Relaxed structures: F-43m SiC(110) on Ama2 Sr2GeSe4(010)

6 cells of SiC(110) on 1 of Sr2GeSe4(010), with [1-1-1] along [001]; the film is strained by −1.3% and −3.4% in the plane and +1.0% along its normal. The learned potential PET-MAD placed the film on the substrate, for up to three pairs of terminations. DFT then relaxed up to 6 Å on each side of the interface, with the rest of the substrate held and the rest of the film rigid, and the same atoms of each slab alone.

The interface (72 C, 8 Ge, 32 Se, 72 Si and 16 Sr atoms), relaxed in r2SCAN+rVV10:
200
Lattice="7.4389 0 0 0 10.2944 0 0 0 53.76" pbc="T T F"
Sr 0.286 0.104 7.409
Se 5.981 2.559 7.526
Se 1.189 7.544 7.484
Sr 3.903 7.481 8.925
Se 2.924 4.494 9.024
Se 2.708 0.74 9.071
Ge 4.27 2.562 9.12
Ge 0.185 7.567 9.642
Se 6.202 9.454 9.743
Se 6.27 5.707 9.892
Sr 0.462 3.074 10.057
Se 5.234 2.413 11.288
Se 1.916 7.646 11.29
Sr 3.89 5.057 12.098
Sr 3.647 10.262 12.057
Se 1.979 2.574 12.793
Se 5.119 7.721 12.855
Sr 0.406 7.721 14.072
Se 6.375 0.625 14.357
Ge 0.275 2.574 14.44
Se 6.375 4.522 14.357
Se 2.655 5.773 15.036
Ge 3.994 7.721 14.952
Se 2.655 9.669 15.036
Sr 4.126 2.574 15.32
Se 1.399 2.574 16.537
Se 5.699 7.721 16.6
Sr 0.002 0 17.336
Sr 0.002 5.147 17.336
Se 5.699 2.574 18.073
Se 1.399 7.721 18.135
Sr 4.126 7.721 19.352
Se 2.655 0.625 19.637
Se 2.655 4.522 19.637
Ge 3.994 2.574 19.72
Ge 0.275 7.721 20.232
Se 6.375 5.773 20.316
Se 6.375 9.669 20.316
Sr 0.406 2.574 20.6
Se 5.119 2.574 21.817
Se 1.979 7.721 21.879
Sr 3.758 0.019 22.622
Sr 3.619 5.022 22.776
Se 1.768 2.631 23.435
Se 5.145 7.532 23.557
Se 6.368 0.279 24.353
Sr 0.529 8.031 24.505
Ge 0.01 2.21 24.932
Se 5.649 3.771 25.164
Se 2.687 9.728 25.599
Ge 4.083 7.851 25.653
Se 2.707 5.928 25.859
Sr 4.524 1.417 26.848
Sr 7.38 5.146 27.044
Se 6.004 8.534 27.043
Se 1.248 2.275 27.082
Si 0.485 1.186 29.163
C 6.105 1.275 29.169
C 3.696 2.997 29.202
C 1.134 9.801 29.218
C 1.214 4.766 29.309
C 6.195 6.32 29.286
C 3.636 8.029 29.253
Si 5.437 7.968 29.253
Si 2.963 4.588 29.485
Si 2.862 9.588 29.462
Si 5.422 2.841 29.573
Si 0.473 6.319 29.687
Si 5.512 0.392 30.722
C 1.173 2.108 30.721
Si 3.02 2.109 30.739
C 6.129 8.956 30.743
C 3.652 0.383 30.759
Si 0.581 3.837 30.8
C 3.697 5.552 30.849
Si 5.55 5.556 30.83
Si 3.064 7.279 30.816
Si 0.54 9.028 30.775
C 6.17 3.836 30.878
C 1.216 7.324 30.941
C 6.129 1.226 32.339
Si 0.556 1.273 32.334
C 3.646 2.943 32.351
Si 5.51 2.955 32.41
C 1.184 4.679 32.387
Si 3.042 4.684 32.402
Si 0.564 6.42 32.449
C 6.146 6.405 32.398
C 3.672 8.118 32.387
Si 5.527 8.145 32.357
C 1.173 9.842 32.368
Si 3.034 9.847 32.373
C 3.663 0.394 33.924
Si 5.527 0.408 33.916
C 1.173 2.107 33.911
Si 3.034 2.122 33.922
Si 0.562 3.837 33.934
C 6.138 3.823 33.935
C 3.664 5.541 33.936
Si 5.52 5.562 33.936
Si 3.052 7.281 33.933
Si 0.564 9.006 33.925
C 6.146 8.973 33.923
C 1.194 7.271 33.96
Si 0.562 1.27 35.484
C 6.141 1.251 35.484
C 3.662 2.967 35.484
Si 5.521 2.985 35.484
C 1.182 4.682 35.484
Si 3.042 4.701 35.484
Si 0.562 6.417 35.484
C 6.141 6.398 35.484
C 3.662 8.114 35.484
Si 5.521 8.132 35.484
C 1.182 9.83 35.484
Si 3.042 9.848 35.484
C 3.662 0.393 37.038
Si 5.521 0.412 37.037
C 1.182 2.109 37.038
Si 3.042 2.127 37.037
Si 0.562 3.843 37.037
C 6.141 3.824 37.038
C 3.662 5.54 37.038
Si 5.521 5.559 37.037
C 1.182 7.256 37.038
Si 3.042 7.274 37.037
Si 0.562 8.99 37.037
C 6.141 8.972 37.038
Si 0.562 1.27 38.591
C 6.141 1.251 38.591
C 3.662 2.967 38.591
Si 5.521 2.985 38.591
C 1.182 4.682 38.591
Si 3.042 4.701 38.591
Si 0.562 6.417 38.591
C 6.141 6.398 38.591
C 3.662 8.114 38.591
Si 5.521 8.132 38.591
C 1.182 9.83 38.591
Si 3.042 9.848 38.591
C 3.662 0.393 40.145
Si 5.521 0.412 40.145
C 1.182 2.109 40.145
Si 3.042 2.127 40.145
Si 0.562 3.843 40.145
C 6.141 3.824 40.145
C 3.662 5.54 40.145
Si 5.521 5.559 40.145
C 1.182 7.256 40.145
Si 3.042 7.274 40.145
Si 0.562 8.99 40.145
C 6.141 8.972 40.145
Si 0.563 1.271 41.698
C 6.143 1.253 41.691
C 3.663 2.969 41.691
Si 5.522 2.987 41.698
C 1.183 4.684 41.691
Si 3.043 4.703 41.698
Si 0.563 6.418 41.698
C 6.143 6.4 41.691
C 3.663 8.116 41.691
Si 5.522 8.134 41.698
C 1.183 9.832 41.691
Si 3.043 9.85 41.698
Si 5.518 0.41 43.227
Si 3.039 2.125 43.227
Si 0.559 3.841 43.227
Si 5.518 5.557 43.227
Si 3.039 7.273 43.227
Si 0.559 8.988 43.227
C 3.658 0.39 43.254
C 1.179 2.106 43.254
C 6.138 3.822 43.254
C 3.658 5.537 43.254
C 1.179 7.253 43.254
C 6.138 8.969 43.254
Si 0.562 1.273 44.844
C 6.151 1.269 44.8
C 3.671 2.985 44.8
Si 5.521 2.988 44.844
C 1.192 4.701 44.8
Si 3.042 4.704 44.844
Si 0.562 6.42 44.844
C 6.151 6.417 44.8
C 3.671 8.132 44.8
Si 5.521 8.136 44.844
C 1.192 9.848 44.8
Si 3.042 9.851 44.844
Si 5.387 0.239 46.117
Si 2.907 1.955 46.117
Si 0.428 3.671 46.117
Si 5.387 5.386 46.117
Si 2.907 7.102 46.117
Si 0.428 8.818 46.117
C 3.667 0.406 46.369
C 1.187 2.122 46.369
C 6.146 3.837 46.369
C 3.667 5.553 46.369
C 1.187 7.269 46.369
C 6.146 8.985 46.369

The strained slab of F-43m SiC(110) alone (72 C and 72 Si atoms), relaxed in r2SCAN+rVV10:
144
Lattice="7.4389 0 0 0 10.2944 0 0 0 30.24" pbc="T T F"
C 6.146 1.236 6.541
C 3.667 2.952 6.541
C 1.187 4.667 6.541
C 6.147 6.383 6.541
C 3.666 8.099 6.541
C 1.187 9.815 6.541
Si 0.444 1.091 6.795
Si 5.404 2.807 6.796
Si 2.923 4.523 6.796
Si 0.445 6.239 6.796
Si 5.403 7.954 6.796
Si 2.924 9.67 6.796
C 3.677 0.397 8.121
Si 5.527 0.402 8.075
C 1.197 2.112 8.12
Si 3.048 2.118 8.075
Si 0.567 3.833 8.075
C 6.156 3.829 8.121
C 3.676 5.543 8.121
Si 5.527 5.55 8.075
C 1.197 7.261 8.12
Si 3.047 7.264 8.075
Si 0.567 8.982 8.075
C 6.155 8.975 8.121
C 6.139 1.236 9.674
Si 0.561 1.256 9.697
C 3.66 2.952 9.674
Si 5.521 2.972 9.698
C 1.178 4.668 9.674
Si 3.039 4.687 9.697
Si 0.562 6.404 9.697
C 6.14 6.383 9.674
C 3.658 8.099 9.674
Si 5.52 8.118 9.698
C 1.18 9.815 9.674
Si 3.041 9.835 9.697
C 3.665 0.389 11.238
Si 5.525 0.406 11.233
C 1.186 2.103 11.238
Si 3.046 2.122 11.233
Si 0.567 3.837 11.233
C 6.145 3.82 11.238
C 3.665 5.534 11.238
Si 5.525 5.554 11.233
C 1.186 7.252 11.239
Si 3.046 7.269 11.233
Si 0.566 8.986 11.232
C 6.145 8.966 11.238
C 6.142 1.244 12.791
Si 0.563 1.262 12.79
C 3.662 2.959 12.791
Si 5.522 2.978 12.79
C 1.183 4.675 12.791
Si 3.042 4.694 12.79
Si 0.563 6.409 12.79
C 6.142 6.391 12.791
C 3.662 8.107 12.791
Si 5.522 8.125 12.79
C 1.183 9.822 12.791
Si 3.042 9.841 12.79
C 3.662 0.386 14.344
Si 5.522 0.404 14.344
C 1.183 2.102 14.344
Si 3.042 2.12 14.344
Si 0.563 3.836 14.344
C 6.142 3.817 14.344
C 3.662 5.533 14.344
Si 5.522 5.552 14.344
C 1.183 7.249 14.344
Si 3.042 7.267 14.344
Si 0.563 8.983 14.344
C 6.142 8.964 14.344
C 6.142 1.244 15.898
Si 0.563 1.262 15.898
C 3.662 2.959 15.898
Si 5.522 2.978 15.898
C 1.183 4.675 15.898
Si 3.042 4.694 15.898
Si 0.563 6.409 15.898
C 6.142 6.391 15.898
C 3.662 8.107 15.898
Si 5.522 8.125 15.898
C 1.183 9.822 15.898
Si 3.042 9.841 15.898
C 3.662 0.386 17.451
Si 5.522 0.404 17.451
C 1.183 2.102 17.451
Si 3.042 2.12 17.451
Si 0.563 3.836 17.451
C 6.142 3.817 17.451
C 3.662 5.533 17.451
Si 5.522 5.552 17.451
C 1.183 7.249 17.451
Si 3.042 7.267 17.451
Si 0.563 8.983 17.451
C 6.142 8.964 17.451
C 6.143 1.246 18.998
Si 0.564 1.264 19.004
C 3.664 2.962 18.998
Si 5.523 2.98 19.004
C 1.184 4.677 18.998
Si 3.043 4.695 19.004
Si 0.564 6.411 19.004
C 6.143 6.393 18.998
C 3.664 8.109 18.998
Si 5.523 8.127 19.004
C 1.184 9.825 18.998
Si 3.043 9.843 19.004
Si 5.519 0.402 20.533
Si 3.039 2.118 20.533
Si 0.56 3.834 20.533
Si 5.519 5.55 20.533
Si 3.039 7.265 20.533
Si 0.56 8.981 20.533
C 3.659 0.383 20.561
C 1.179 2.099 20.561
C 6.139 3.814 20.561
C 3.659 5.53 20.561
C 1.179 7.246 20.561
C 6.139 8.962 20.561
C 6.152 1.262 22.106
C 3.672 2.978 22.106
C 1.193 4.694 22.106
C 6.152 6.409 22.106
C 3.672 8.125 22.106
C 1.193 9.841 22.106
Si 0.563 1.266 22.151
Si 5.522 2.981 22.151
Si 3.042 4.697 22.151
Si 0.563 6.413 22.151
Si 5.522 8.128 22.151
Si 3.042 9.844 22.151
Si 5.388 0.232 23.424
Si 2.908 1.948 23.424
Si 0.428 3.663 23.424
Si 5.388 5.379 23.424
Si 2.908 7.095 23.424
Si 0.428 8.811 23.424
C 3.668 0.399 23.675
C 1.188 2.114 23.675
C 6.147 3.83 23.675
C 3.668 5.546 23.675
C 1.188 7.261 23.675
C 6.147 8.977 23.675
